Relaxed point defects in Ca2TaN3 (C2/c)

Each is one defect in a periodic cell, named by the atoms that it adds and removes. Nearby atoms may have rearranged, and its site needn't be the most stable one. Unless it was free, the lattice is the bulk crystal's, which may come from another functional.

One N vacancy (Ca24N35Ta12, net moment 1 μB), relaxed in r2SCAN:
71
Lattice="-8.8517 -5.331 0.0434 -8.8517 5.331 0.0434 -16.9562 0 -11.9459" pbc="T T T"
N -24.744 -4.31 -11.507
N -21.7 1.062 -11.488
N -27.415 1.094 -11.286
Ca -24.171 1.237 -11.061
Ca -18.333 1.23 -11.045
Ca -29.976 1.263 -10.888
N -26.814 -1.841 -10.517
N -20.831 -1.744 -10.501
N -23.831 3.561 -10.535
Ca -24.353 -2.158 -10.338
Ca -18.491 -2.074 -10.327
Ca -21.418 3.184 -10.286
Ta -21.413 -0.011 -9.959
Ta -15.491 -0.015 -10.031
Ta -27.171 -0.12 -9.861
N -22.99 -4.266 -8.987
N -23.114 -0.165 -8.973
N -17.143 -0.152 -8.938
N -28.875 -0.165 -8.815
N -20.147 1.065 -8.845
Ta -24.819 -0.12 -7.928
Ta -12.873 -0.011 -7.916
Ta -18.795 -0.015 -7.845
Ca -21.719 -2.147 -7.547
Ca -15.795 -2.074 -7.548
Ca -18.785 3.173 -7.494
N -13.455 -1.744 -7.375
N -19.307 -1.77 -7.297
N -16.324 3.49 -7.316
Ca -22.013 1.263 -6.9
Ca -18.967 -4.094 -6.771
Ca -15.953 1.23 -6.83
N -24.574 1.094 -6.503
N -12.586 1.062 -6.387
N -18.394 1.021 -6.325
N -22.188 -0.983 -5.523
N -16.154 -1.03 -5.471
N -10.358 -1.03 -5.489
Ca -18.623 -1.264 -4.986
Ca -12.793 -1.242 -5.049
Ca -15.725 4.043 -5.036
N -21.269 1.795 -4.596
N -15.273 1.77 -4.467
N -9.415 1.757 -4.528
Ca -15.911 -3.186 -4.358
Ca -18.891 2.169 -4.288
Ca -12.915 2.203 -4.333
Ta -9.965 0.02 -3.975
Ta -21.778 0.059 -4.01
Ta -15.838 0.029 -3.943
N -8.665 -1.107 -2.965
N -5.73 0.206 -3.039
N -11.606 4.277 -3.043
N -17.517 0.166 -2.921
N -11.6 0.206 -2.891
N -14.576 -1.054 -2.844
Ta -7.364 0.02 -1.955
Ta -19.195 0.029 -1.9
Ta -13.255 0.059 -1.832
Ca -13.267 -3.128 -1.554
Ca -16.142 2.169 -1.555
Ca -10.271 2.145 -1.529
N -10.908 -3.561 -1.419
N -7.915 1.757 -1.402
N -13.764 1.795 -1.247
Ca -16.41 -1.264 -0.857
Ca -10.456 -1.288 -0.85
Ca -4.537 -1.242 -0.881
N -6.972 -1.03 -0.441
N -10.028 4.301 -0.416
N -12.845 -0.983 -0.32
